Relaxed point defects in Cu2HgGeTe2Se2 (C2)

Each is one defect in a periodic cell, named by the atoms that it adds and removes. Nearby atoms may have rearranged, and its site needn't be the most stable one. Unless it was free, the lattice is the bulk crystal's, which may come from another functional.

Hg in place of one Te atom (Cu12Ge6Hg7Se12Te11, charge +2), relaxed in r2SCAN+rVV10:
48
Lattice="-3.7353 8.9492 -5.3172 3.7353 8.9492 5.3172 5.3638 0 -10.6204" pbc="T T T"
Se 2.203 10.39 -13.882
Cu 2.881 6.015 -12.189
Cu 3.05 11.748 -12.172
Te 1.101 7.621 -11.323
Hg 5.302 3.062 -10.686
Hg 5.358 8.924 -10.607
Te 3.198 4.714 -9.96
Te 3.176 10.598 -9.943
Cu 1.402 8.919 -9.16
Se 6.065 7.381 -8.517
Se -0.369 10.339 -8.452
Se 6.1 13.349 -8.534
Ge 3.971 0.134 -7.994
Ge 4.089 12.112 -7.989
Ge 4.086 6.091 -7.912
Se 2.088 7.402 -7.446
Se 2.063 13.321 -7.424
Cu 6.633 8.981 -6.864
Cu 0.242 6.018 -6.809
Cu 0.238 11.902 -6.76
Te -1.568 7.622 -5.978
Te 4.858 10.608 -6.01
Hg 4.958 4.532 -5.821
Hg 2.67 8.981 -5.372
Hg 2.73 14.863 -5.275
Hg 2.668 2.853 -5.228
Te 0.624 4.661 -4.69
Te 6.918 7.601 -4.722
Te 0.514 10.602 -4.607
Cu 5.192 11.972 -3.882
Cu -1.306 8.994 -3.832
Cu 5.243 6.075 -3.597
Se 3.341 7.421 -3.251
Se 3.358 13.357 -3.161
Ge 1.317 0.146 -2.643
Ge 1.364 6.147 -2.648
Ge 1.355 12.094 -2.633
Se -0.637 7.413 -2.149
Se 5.772 10.428 -2.134
Se -0.679 13.372 -2.115
Cu 3.991 8.943 -1.496
Te 2.191 4.615 -0.698
Te 2.17 10.548 -0.694
Hg 0.021 14.901 0.007
Te 4.292 7.6 0.659
Cu 2.505 5.958 1.449
Cu 2.561 11.935 1.389
Se 3.092 10.406 3.166

Hg in place of one Te atom (Cu12Ge6Hg7Se12Te11, charge -2), relaxed in r2SCAN+rVV10:
48
Lattice="-3.7353 8.9492 -5.3172 3.7353 8.9492 5.3172 5.3638 0 -10.6204" pbc="T T T"
Se 2.263 10.452 -13.875
Cu 2.874 5.963 -12.143
Cu 3.167 11.693 -12.111
Te 1.101 7.65 -11.389
Hg 5.291 3.041 -10.69
Hg 5.419 14.861 -10.533
Te 3.18 4.678 -9.961
Te 3.152 10.544 -9.908
Cu 1.278 8.927 -9.177
Se 5.942 7.415 -8.608
Se -0.512 10.389 -8.591
Se 6.122 13.278 -8.506
Ge 3.941 0.228 -8.06
Ge 4.048 12.1 -7.965
Ge 4.082 5.966 -7.771
Se 1.975 7.328 -7.544
Se 1.991 13.274 -7.311
Cu 0.183 5.936 -6.755
Cu 6.58 8.846 -6.806
Cu 0.088 11.849 -6.818
Te -1.601 7.584 -5.989
Te 4.852 10.556 -5.988
Hg 5.611 4.826 -5.736
Hg 2.629 8.9 -5.545
Hg 3.257 3.405 -5.413
Hg 2.744 14.935 -5.266
Te 6.879 7.452 -4.678
Te 0.534 10.585 -4.655
Te 0.608 4.584 -4.642
Cu -1.301 9.001 -3.883
Cu 5.207 11.89 -3.847
Cu 5.164 6.084 -3.406
Se 3.266 7.457 -3.252
Se 3.398 13.343 -3.194
Ge 1.339 0.138 -2.66
Ge 1.289 6.162 -2.696
Ge 1.352 12.144 -2.695
Se -0.703 7.436 -2.165
Se -0.699 13.399 -2.115
Se 5.762 10.469 -2.038
Cu 4.004 8.961 -1.508
Te 2.143 4.66 -0.716
Te 2.164 10.592 -0.731
Hg 0.009 8.961 -0.037
Te 4.254 7.591 0.665
Cu 2.602 11.853 1.441
Cu 2.408 5.981 1.468
Se 3.055 10.304 3.213

Hg in place of one Te atom (Cu12Ge6Hg7Se12Te11, charge -4), loosely relaxed in r2SCAN+rVV10:
48
Lattice="-3.7353 8.9492 -5.3172 3.7353 8.9492 5.3172 5.3638 0 -10.6204" pbc="T T T"
Se 2.411 10.353 -13.824
Cu 2.855 5.908 -12.134
Cu 2.875 11.609 -11.923
Te 1.119 7.658 -11.466
Hg 5.254 14.849 -10.744
Te 3.364 4.645 -9.988
Te 3.093 10.491 -9.742
Cu 1.224 8.79 -9.177
Se 5.923 7.635 -8.856
Se 6.079 13.338 -8.582
Se -0.481 10.334 -8.528
Ge 4.212 6.149 -7.936
Ge 4.052 12.151 -7.922
Se 2.053 7.333 -7.487
Se 2.022 13.305 -7.212
Cu 6.545 8.848 -6.908
Cu 0.272 5.871 -6.729
Cu 0.188 11.773 -6.74
Te -1.59 7.483 -5.999
Te 4.917 10.586 -5.981
Hg 5.314 4.893 -5.872
Hg 2.62 8.993 -5.508
Hg 3.237 3.258 -5.394
Hg 2.877 14.954 -5.094
Te 6.613 7.307 -4.827
Te 0.643 4.53 -4.593
Te 0.61 10.622 -4.525
Cu -1.181 8.901 -3.928
Cu 5.471 11.794 -3.816
Cu 5.028 5.929 -3.436
Se 3.285 7.49 -3.197
Se 3.726 13.317 -3.231
Ge 7.674 9.13 -2.92
Ge 1.332 6.16 -2.679
Ge 1.347 12.598 -2.713
Ge 1.331 0.098 -2.637
Se -0.695 7.377 -2.16
Se -1.277 13.418 -2.049
Se 5.807 10.418 -1.93
Cu 3.947 8.979 -1.405
Te 2.175 10.779 -0.791
Te 2.246 4.649 -0.736
Hg -0.051 9.28 -0.338
Hg 0.141 2.968 0.06
Te 4.258 7.523 0.715
Cu 2.262 6.006 1.442
Cu 2.549 11.843 1.51
Se 3.087 10.299 3.277

Hg in place of one Te atom (Cu12Ge6Hg7Se12Te11, charge +1, atomic moments summing to 0.8 μB), relaxed in r2SCAN+rVV10:
48
Lattice="-3.7353 8.9492 -5.3172 3.7353 8.9492 5.3172 5.3638 0 -10.6204" pbc="T T T"
Se 2.213 10.398 -13.886
Cu 3.074 11.749 -12.167
Cu 2.905 5.992 -12.146
Te 1.122 7.621 -11.331
Hg 5.288 3.062 -10.686
Hg 5.359 8.92 -10.618
Te 3.202 4.706 -9.941
Te 3.191 10.595 -9.944
Cu 1.412 8.923 -9.166
Se 6.052 7.395 -8.541
Se 6.092 13.358 -8.525
Se -0.369 10.334 -8.446
Ge 3.984 0.145 -7.991
Ge 4.081 12.118 -7.988
Ge 4.115 6.05 -7.838
Se 2.063 7.374 -7.478
Se 2.063 13.331 -7.392
Cu 6.619 8.976 -6.866
Cu 0.22 6.003 -6.807
Cu 0.22 11.919 -6.764
Te -1.576 7.619 -5.983
Te 4.848 10.604 -6.014
Hg 4.982 4.494 -5.726
Hg 2.654 8.949 -5.433
Hg 2.741 14.888 -5.259
Hg 2.685 2.872 -5.224
Te 0.606 4.655 -4.685
Te 6.923 7.604 -4.72
Te 0.526 10.601 -4.619
Cu 5.186 11.96 -3.887
Cu -1.298 8.998 -3.846
Cu 5.261 6.087 -3.573
Se 3.342 7.424 -3.265
Se 3.352 13.346 -3.16
Ge 1.362 6.155 -2.663
Ge 1.327 0.153 -2.648
Ge 1.34 12.102 -2.642
Se -0.646 7.411 -2.167
Se 5.779 10.433 -2.134
Se -0.695 13.39 -2.137
Cu 3.992 8.948 -1.518
Te 2.175 4.628 -0.705
Te 2.168 10.557 -0.706
Hg 0.021 14.891 0.006
Te 4.299 7.621 0.651
Cu 2.497 5.982 1.426
Cu 2.54 11.927 1.394
Se 3.091 10.398 3.166

Hg in place of one Ge atom (Cu12Ge5Hg7Se12Te12, charge -2), loosely relaxed in r2SCAN+rVV10:
48
Lattice="-3.7353 8.9492 -5.3172 3.7353 8.9492 5.3172 5.3638 0 -10.6204" pbc="T T T"
Se 2.551 10.422 -13.785
Cu 2.969 11.967 -12.052
Cu 2.917 5.897 -12.024
Te 1.187 7.539 -11.174
Hg 5.244 8.897 -10.628
Hg 5.315 14.96 -10.604
Te 3.268 4.525 -9.923
Te 3.152 10.608 -9.903
Cu 1.42 8.91 -9.07
Se 5.997 7.352 -8.553
Se -0.393 10.385 -8.509
Se 6.028 13.384 -8.501
Hg 4.025 0.208 -7.961
Ge 4.025 6.074 -7.964
Ge 4.024 12.136 -7.963
Se 2.052 7.35 -7.374
Se 2.019 13.383 -7.429
Cu 6.626 8.909 -6.855
Cu 0.196 5.949 -6.759
Cu 0.224 11.923 -6.786
Te 4.784 4.526 -6.004
Te -1.568 7.622 -5.999
Te 4.899 10.61 -6.021
Hg 2.586 2.849 -5.425
Hg 2.803 8.9 -5.302
Hg 2.733 14.954 -5.325
Te 6.863 7.54 -4.75
Te 0.649 10.586 -4.662
Te 0.519 4.615 -4.615
Cu 5.132 5.898 -3.903
Cu -1.124 8.928 -3.868
Cu 5.085 11.97 -3.869
Se 3.356 7.352 -3.168
Se 3.295 13.394 -3.18
Ge 1.343 0.184 -2.657
Ge 1.342 6.123 -2.655
Ge 1.342 12.104 -2.654
Se -0.674 7.351 -2.142
Se 5.498 10.422 -2.14
Se -0.611 13.395 -2.126
Cu 3.807 8.928 -1.44
Te 2.162 4.615 -0.693
Te 2.035 10.585 -0.646
Hg 0.1 2.842 0.114
Te 4.253 7.619 0.689
Cu 2.486 5.948 1.451
Cu 2.457 11.923 1.477
Se 3.078 10.383 3.198

Ge in place of one Se atom (Cu12Ge7Hg6Se11Te12, charge -2), loosely relaxed in r2SCAN+rVV10:
48
Lattice="-3.7353 8.9492 -5.3172 3.7353 8.9492 5.3172 5.3638 0 -10.6204" pbc="T T T"
Ge 2.578 10.301 -13.608
Cu 2.885 5.963 -12.087
Cu 2.847 12.036 -12.092
Te 1.03 7.564 -11.34
Hg 5.302 8.905 -10.625
Hg 5.359 14.951 -10.573
Hg 5.424 2.678 -10.232
Te 3.239 4.614 -9.968
Te 3.183 10.651 -10.005
Cu 1.437 8.939 -9.236
Se 6.011 7.38 -8.502
Se -0.397 10.359 -8.535
Se 6.021 13.351 -8.488
Ge 4.158 0.3 -7.985
Ge 4.002 6.116 -7.99
Ge 4.011 12.08 -7.956
Se 2.023 7.416 -7.466
Se 1.984 13.328 -7.432
Cu 0.232 5.936 -6.846
Cu 6.68 8.907 -6.776
Cu 0.168 11.891 -6.776
Te -1.55 7.588 -6.064
Te 4.895 10.577 -5.995
Te 4.796 4.673 -5.94
Hg 2.664 2.904 -5.397
Hg 2.723 8.926 -5.335
Hg 2.651 14.879 -5.308
Te 0.538 4.631 -4.662
Te 6.949 7.638 -4.575
Te 0.539 10.551 -4.642
Cu -1.252 8.837 -3.896
Cu 5.167 6.002 -3.787
Cu 5.212 11.913 -3.843
Se 3.322 7.406 -3.183
Se 3.341 13.305 -3.217
Ge 1.309 0.189 -2.68
Ge 1.313 12.099 -2.67
Ge 1.364 6.086 -2.63
Se -0.634 7.35 -2.155
Se 5.721 10.318 -2.139
Se -0.641 13.413 -2.105
Cu 3.891 8.934 -1.45
Te 2.084 4.55 -0.685
Te 2.106 10.594 -0.682
Te 4.216 7.595 0.682
Cu 2.439 5.914 1.428
Cu 2.48 11.931 1.454
Se 3.081 10.401 3.185

Ge in place of one Se atom (Cu12Ge7Hg6Se11Te12, charge -1, atomic moments summing to 0.7 μB), loosely relaxed in r2SCAN+rVV10:
48
Lattice="-3.7353 8.9492 -5.3172 3.7353 8.9492 5.3172 5.3638 0 -10.6204" pbc="T T T"
Ge 2.564 10.346 -13.62
Cu 2.864 5.976 -12.089
Cu 3 12.032 -12.015
Te 1.014 7.559 -11.334
Hg 5.336 8.906 -10.594
Hg 5.341 14.925 -10.547
Hg 5.412 2.637 -10.294
Te 3.263 4.609 -9.985
Te 3.188 10.599 -9.94
Cu 1.393 8.913 -9.221
Se 5.999 7.372 -8.481
Se -0.411 10.359 -8.52
Se 6.027 13.34 -8.484
Ge 4.145 0.255 -7.998
Ge 3.988 6.106 -7.998
Ge 4.007 12.099 -7.946
Se 1.998 7.394 -7.459
Se 1.981 13.34 -7.442
Cu 0.188 5.963 -6.779
Cu 6.652 8.934 -6.784
Cu 0.129 11.942 -6.809
Te 4.794 4.593 -6.006
Te -1.599 7.63 -6.001
Te 4.863 10.589 -5.984
Hg 2.629 2.876 -5.377
Hg 2.722 8.888 -5.339
Hg 2.63 14.869 -5.299
Te 0.579 10.617 -4.677
Te 0.533 4.62 -4.647
Te 6.932 7.627 -4.605
Cu 5.166 5.942 -3.861
Cu -1.113 8.912 -3.855
Cu 5.202 11.95 -3.85
Se 3.339 7.37 -3.204
Se 3.354 13.346 -3.182
Ge 1.298 0.188 -2.674
Ge 1.353 6.102 -2.651
Ge 1.349 12.102 -2.657
Se 5.745 10.331 -2.168
Se -0.645 7.367 -2.125
Se -0.606 13.435 -2.139
Cu 3.941 8.918 -1.485
Te 2.045 4.573 -0.701
Te 2.136 10.565 -0.691
Te 4.21 7.6 0.68
Cu 2.418 5.931 1.403
Cu 2.48 11.92 1.441
Se 3.064 10.404 3.184

Ge in place of one Te atom (Cu12Ge7Hg6Se12Te11, charge -2), relaxed in r2SCAN+rVV10:
48
Lattice="-3.7353 8.9492 -5.3172 3.7353 8.9492 5.3172 5.3638 0 -10.6204" pbc="T T T"
Se 2.317 10.374 -13.815
Cu 2.866 5.939 -12.077
Cu 2.716 11.982 -12.1
Te 1.083 7.614 -11.338
Hg 5.343 2.968 -10.607
Hg 5.326 8.93 -10.612
Hg 5.295 14.865 -10.644
Te 3.159 10.596 -9.958
Te 3.243 4.664 -9.888
Cu 1.381 8.925 -9.159
Se -0.445 10.371 -8.561
Se 5.992 7.387 -8.538
Se 6.027 13.334 -8.499
Ge 3.994 0.186 -8.02
Ge 4.008 12.088 -7.968
Ge 4.125 6.007 -7.749
Se 2.056 7.352 -7.48
Se 1.99 13.333 -7.436
Cu 0.258 5.925 -6.765
Cu 6.618 8.875 -6.766
Cu 0.175 11.866 -6.802
Te -1.593 7.541 -6.001
Te 4.848 10.575 -5.988
Ge 5.124 4.731 -5.915
Hg 3.121 3.247 -5.477
Hg 2.664 8.882 -5.388
Hg 2.703 14.854 -5.305
Te 0.583 4.565 -4.634
Te 6.839 7.527 -4.601
Te 0.54 10.574 -4.633
Cu 5.01 5.882 -3.887
Cu -1.26 8.911 -3.869
Cu 5.234 11.887 -3.833
Se 3.308 7.408 -3.17
Se 3.418 13.337 -3.195
Ge 1.319 6.119 -2.68
Ge 1.345 12.156 -2.675
Ge 1.356 0.155 -2.648
Se -0.675 7.377 -2.123
Se 5.755 10.372 -2.063
Se -0.748 13.3 -2.125
Cu 3.922 8.952 -1.425
Te 2.157 4.62 -0.696
Te 2.118 10.607 -0.686
Te 4.264 7.578 0.699
Cu 2.454 5.939 1.483
Cu 2.504 11.906 1.47
Se 3.068 10.337 3.206

Ge in place of one Te atom (Cu12Ge7Hg6Se12Te11, charge -1, atomic moments summing to 0.7 μB), relaxed in r2SCAN+rVV10:
48
Lattice="-3.7353 8.9492 -5.3172 3.7353 8.9492 5.3172 5.3638 0 -10.6204" pbc="T T T"
Se 2.264 10.416 -13.804
Cu 2.873 5.933 -12.081
Cu 2.827 11.943 -12.044
Te 1.099 7.607 -11.326
Hg 5.322 2.979 -10.655
Hg 5.342 8.925 -10.64
Hg 5.333 14.88 -10.62
Te 3.223 4.649 -9.89
Te 3.168 10.578 -9.925
Cu 1.382 8.91 -9.14
Se -0.44 10.371 -8.566
Se 5.974 7.392 -8.538
Se 6.046 13.326 -8.504
Ge 3.988 0.185 -7.98
Ge 4.024 12.098 -7.966
Ge 4.115 6 -7.775
Se 2.038 7.319 -7.462
Se 1.989 13.312 -7.42
Cu 0.203 5.929 -6.751
Cu 6.599 8.892 -6.782
Cu 0.154 11.864 -6.797
Te -1.596 7.589 -5.983
Te 4.841 10.584 -5.992
Ge 5.114 4.708 -5.898
Hg 3.089 3.257 -5.478
Hg 2.65 8.904 -5.413
Hg 2.692 14.88 -5.305
Te 0.577 4.554 -4.638
Te 6.89 7.569 -4.62
Te 0.516 10.575 -4.63
Cu 5.121 5.898 -3.83
Cu -1.299 8.952 -3.839
Cu 5.207 11.89 -3.832
Se 3.314 7.375 -3.231
Se 3.375 13.335 -3.19
Ge 1.357 0.157 -2.667
Ge 1.313 6.116 -2.693
Ge 1.342 12.112 -2.666
Se -0.684 7.379 -2.134
Se 5.751 10.387 -2.062
Se -0.705 13.338 -2.124
Cu 3.958 8.911 -1.483
Te 2.15 4.629 -0.7
Te 2.147 10.569 -0.701
Te 4.251 7.581 0.688
Cu 2.435 5.951 1.476
Cu 2.515 11.884 1.464
Se 3.067 10.325 3.202

Ge in place of one Cu atom (Cu11Ge7Hg6Se12Te12, charge +3), loosely relaxed in r2SCAN+rVV10:
48
Lattice="-3.7353 8.9492 -5.3172 3.7353 8.9492 5.3172 5.3638 0 -10.6204" pbc="T T T"
Se 2.275 10.419 -13.849
Cu 2.863 6.002 -12.134
Cu 2.957 11.892 -12.092
Te 1.096 7.609 -11.299
Hg 5.23 14.761 -10.493
Hg 5.409 9.084 -10.423
Te 3.186 4.639 -9.981
Te 3.162 10.591 -9.922
Cu 1.402 8.926 -9.153
Se 6.014 7.37 -8.492
Se -0.384 10.378 -8.504
Se 6.036 13.298 -8.457
Ge 3.972 0.08 -7.974
Ge 4.018 6.11 -7.989
Ge 3.995 12.086 -7.948
Se 1.997 7.347 -7.474
Se 1.993 13.318 -7.394
Cu 6.538 8.908 -6.755
Cu 0.135 11.912 -6.78
Cu 0.254 5.898 -6.723
Te -1.656 7.517 -6.074
Te 4.854 4.573 -6.04
Te 4.822 10.613 -5.96
Hg 2.861 8.729 -5.4
Hg 2.69 2.969 -5.309
Hg 2.68 14.882 -5.327
Te 0.683 10.6 -4.661
Te 0.492 4.564 -4.595
Te 6.893 7.556 -4.64
Cu 5.152 5.843 -3.855
Ge -1.233 8.957 -3.897
Cu 5.135 11.962 -3.824
Se 3.402 7.353 -3.189
Se 3.316 13.372 -3.17
Ge 1.32 0.25 -2.705
Ge 1.411 6.109 -2.711
Ge 1.352 12.137 -2.543
Se -0.634 7.417 -2.057
Se 5.802 10.398 -2.143
Se -0.663 13.375 -2.125
Cu 4.05 8.916 -1.5
Te 2.233 10.541 -0.679
Te 2.175 4.682 -0.649
Hg -0.035 3.081 -0.192
Te 4.282 7.62 0.691
Cu 2.503 6.001 1.497
Cu 2.454 11.839 1.5
Se 3.02 10.316 3.233

Ge in place of one Cu atom (Cu11Ge7Hg6Se12Te12, charge +1), relaxed in r2SCAN+rVV10:
48
Lattice="-3.7353 8.9492 -5.3172 3.7353 8.9492 5.3172 5.3638 0 -10.6204" pbc="T T T"
Cu 2.894 5.916 -12.136
Cu 2.89 11.972 -12.015
Te 1.175 7.654 -11.402
Hg 5.384 8.906 -10.573
Te 3.087 4.657 -9.936
Te 3.207 10.551 -9.95
Cu 1.423 8.897 -9.193
Se 5.611 1.907 -8.559
Se -0.366 10.358 -8.565
Se 6.045 7.34 -8.492
Se 6.041 13.322 -8.518
Ge 3.957 0.269 -7.973
Ge 4.034 6.112 -7.969
Ge 4.049 12.064 -7.983
Se 2.021 7.365 -7.461
Se 2.064 13.3 -7.407
Cu 0.267 5.872 -6.801
Cu 6.578 8.885 -6.751
Cu 0.282 11.814 -6.797
Te -1.51 7.612 -6.044
Te 4.823 10.559 -5.986
Te 4.833 4.677 -5.927
Hg 2.693 2.966 -5.378
Hg 2.754 14.941 -5.363
Hg 2.768 8.775 -5.321
Te 0.54 4.586 -4.618
Te 6.988 7.611 -4.596
Te 0.568 10.497 -4.612
Cu 5.241 5.946 -3.769
Cu 5.096 11.89 -3.841
Ge -1.571 9.017 -3.578
Se 3.29 13.335 -3.217
Se 3.411 7.353 -3.148
Ge 1.36 0.199 -2.692
Ge 1.515 5.988 -2.633
Ge 1.313 12.079 -2.623
Se 5.657 10.356 -2.108
Se -0.656 13.353 -2.086
Se -0.446 7.145 -1.964
Cu 3.912 8.891 -1.404
Te 2.152 10.573 -0.668
Te 2.289 4.522 -0.638
Hg -0.138 3.227 -0.368
Hg 0.049 14.913 0.014
Te 4.287 7.566 0.712
Cu 2.497 5.918 1.482
Cu 2.486 11.894 1.469
Se 3.034 10.304 3.161

Ge in place of one Cu atom (Cu11Ge7Hg6Se12Te12, charge +2, atomic moments summing to 0.7 μB), relaxed in r2SCAN+rVV10:
48
Lattice="-3.7353 8.9492 -5.3172 3.7353 8.9492 5.3172 5.3638 0 -10.6204" pbc="T T T"
Se 2.091 10.585 -13.838
Cu 2.858 5.948 -12.111
Cu 2.914 11.942 -12.063
Te 1.118 7.621 -11.325
Hg 5.311 14.841 -10.551
Hg 5.398 9.007 -10.47
Te 3.149 4.632 -9.942
Te 3.181 10.587 -9.936
Cu 1.419 8.922 -9.167
Se 6.038 7.343 -8.489
Se -0.38 10.362 -8.538
Se 6.032 13.319 -8.488
Ge 3.956 0.159 -7.952
Ge 4.025 6.114 -7.973
Ge 4.019 12.085 -7.962
Se 2.016 7.364 -7.463
Se 2.038 13.337 -7.41
Cu 0.276 5.892 -6.756
Cu 6.572 8.898 -6.77
Cu 0.218 11.889 -6.83
Te -1.598 7.541 -6.104
Te 4.831 4.617 -5.985
Te 4.842 10.592 -5.979
Hg 2.834 8.757 -5.357
Hg 2.675 2.966 -5.328
Hg 2.701 14.901 -5.316
Te 0.682 10.597 -4.679
Te 0.506 4.585 -4.601
Te 6.938 7.6 -4.624
Cu 5.201 5.906 -3.831
Ge -1.32 8.976 -3.78
Cu 5.124 11.922 -3.829
Se 3.393 7.343 -3.17
Se 3.317 13.353 -3.181
Ge 1.327 0.221 -2.717
Ge 1.434 6.055 -2.659
Ge 1.335 12.118 -2.59
Se 5.723 10.376 -2.118
Se -0.665 13.366 -2.119
Se -0.555 7.266 -1.953
Cu 3.961 8.911 -1.471
Te 2.217 4.581 -0.659
Te 2.187 10.566 -0.677
Hg -0.082 3.106 -0.22
Te 4.267 7.595 0.68
Cu 2.497 5.944 1.462
Cu 2.46 11.875 1.483
Se 3.03 10.323 3.194

Ge in place of one Hg atom (Cu12Ge7Hg5Se12Te12, charge +2), relaxed in r2SCAN+rVV10:
48
Lattice="-3.7353 8.9492 -5.3172 3.7353 8.9492 5.3172 5.3638 0 -10.6204" pbc="T T T"
Se 2.271 10.449 -13.921
Cu 2.876 5.934 -12.081
Cu 2.91 11.928 -12.137
Te 1.109 7.619 -11.318
Te 3.328 4.537 -9.991
Te 3.187 10.574 -9.976
Cu 1.424 8.922 -9.159
Se 6.086 7.41 -8.499
Se -0.375 10.361 -8.488
Se 5.984 13.346 -8.489
Ge 3.98 0.141 -8.004
Ge 3.98 12.089 -7.983
Ge 4.109 6.139 -7.944
Se 2.059 7.331 -7.492
Se 1.984 13.352 -7.435
Cu 0.258 5.926 -6.774
Cu 6.659 8.972 -6.758
Cu 0.183 11.917 -6.742
Te 4.845 4.594 -5.986
Te -1.542 7.566 -5.978
Te 4.809 10.566 -6.014
Hg 2.688 2.925 -5.312
Hg 2.688 8.865 -5.313
Hg 2.686 14.863 -5.311
Te 0.526 4.587 -4.632
Te 6.92 7.568 -4.646
Te 0.569 10.568 -4.609
Cu -1.279 8.972 -3.868
Cu 5.188 11.917 -3.88
Cu 5.121 5.932 -3.845
Se 3.39 13.354 -3.187
Se 3.317 7.333 -3.132
Ge 1.267 6.14 -2.679
Ge 1.395 0.141 -2.619
Ge 1.393 12.09 -2.639
Se -0.709 7.411 -2.124
Se 5.751 10.362 -2.135
Se -0.615 13.341 -2.131
Cu 3.951 8.924 -1.465
Te 2.047 4.538 -0.63
Te 2.187 10.576 -0.648
Ge 0.006 2.898 -0.001
Hg 0.006 8.93 -0.002
Hg 0.007 14.876 -0.002
Te 4.265 7.619 0.694
Cu 2.5 5.932 1.461
Cu 2.452 11.929 1.515
Se 3.106 10.452 3.296

Hg in place of one Cu atom (Cu23Ge12Hg13Se24Te24, charge +1), relaxed in r2SCAN+rVV10:
96
Lattice="-1.0534 8.9492 -10.6274 12.8345 -5.9661 0.014 -7.4707 -5.9661 -10.6343" pbc="T T T"
Cu 0.346 -0.046 -19.757
Hg -6.08 2.945 -19.814
Se 4.788 -1.382 -19.096
Se -1.444 1.414 -19.118
Ge 2.927 -2.834 -18.567
Ge -3.412 0.111 -18.596
Se 0.945 -1.583 -18.033
Se -5.399 1.277 -17.857
Cu -0.846 -3.03 -17.404
Cu -7.333 -0.096 -17.395
Te 3.789 -4.341 -16.611
Te -2.615 -1.385 -16.62
Hg 1.608 -0.005 -15.94
Hg -4.781 3.045 -15.846
Te -0.542 1.64 -15.252
Te -0.543 -4.35 -15.239
Te -6.976 -1.382 -15.224
Te 5.856 -1.35 -15.216
Cu -2.329 -0.007 -14.5
Cu -2.329 5.925 -14.46
Cu 4.079 -3.025 -14.438
Cu 4.098 2.935 -14.446
Se 2.282 4.379 -13.868
Se 2.284 -7.526 -13.819
Se -4.121 -4.539 -13.835
Se 2.29 -1.555 -13.827
Se -4.121 1.415 -13.811
Se 8.705 1.41 -13.819
Ge 6.714 -5.806 -13.276
Ge 0.299 -2.816 -13.295
Ge 6.715 0.157 -13.259
Ge 0.296 3.134 -13.277
Se -1.687 -1.536 -12.778
Se -1.717 4.373 -12.757
Se 4.714 -4.567 -12.73
Se 4.715 1.404 -12.729
Cu -3.513 -2.945 -12.167
Cu 2.896 -5.987 -12.092
Cu 2.904 -0.024 -12.091
Cu -3.514 2.952 -12.083
Te 1.135 -4.316 -11.322
Te 7.533 -1.366 -11.297
Te -5.304 -1.348 -11.319
Te 1.119 1.621 -11.311
Hg 5.295 -8.864 -10.757
Hg -0.957 -6.058 -10.669
Hg 5.346 -2.988 -10.632
Hg -1.072 0.008 -10.646
Hg 5.35 2.969 -10.624
Hg -1.177 5.887 -10.6
Te -3.02 -4.226 -10.014
Te 3.153 -7.306 -9.921
Te 3.196 -1.346 -9.93
Te -3.234 1.62 -9.926
Te 9.58 1.638 -9.919
Te 3.179 4.595 -9.928
Cu 1.408 -2.993 -9.159
Cu 7.811 -5.998 -9.132
Cu 7.814 -0.042 -9.129
Cu 1.406 2.928 -9.136
Se 6.018 -4.542 -8.51
Se -0.384 -1.535 -8.52
Se 6.017 1.417 -8.507
Se -0.406 4.373 -8.515
Ge 4.026 -5.796 -7.97
Ge 4.032 0.156 -7.958
Ge -2.365 -2.782 -7.936
Ge 10.431 -2.843 -7.944
Se 8.446 -7.53 -7.415
Se 2.024 -4.546 -7.445
Se 8.437 -1.582 -7.418
Se 2.032 1.404 -7.415
Cu 0.236 -5.986 -6.777
Cu 6.619 -3.007 -6.777
Cu 0.211 -0.013 -6.783
Cu 6.646 -8.921 -6.705
Te 4.822 -7.302 -5.986
Te -1.556 -4.343 -6.002
Te 4.844 -1.358 -5.987
Te -1.576 1.622 -5.988
Hg 9.083 -5.97 -5.292
Hg 2.657 -2.984 -5.337
Hg 9.079 -0.022 -5.317
Hg 2.656 2.985 -5.327
Te 6.919 -4.343 -4.618
Te 0.493 -1.357 -4.642
Cu 11.538 -3.025 -3.805
Cu 5.141 -0.04 -3.823
Ge 7.777 -2.839 -2.661
Ge 1.341 0.178 -2.709
Se 12.161 -4.587 -2.105
Se 5.77 -1.595 -2.124
Cu 10.337 -5.996 -1.463
Cu 4.019 -3.097 -1.506
Te 2.095 -1.531 -0.877
Te 8.575 -4.336 -0.671
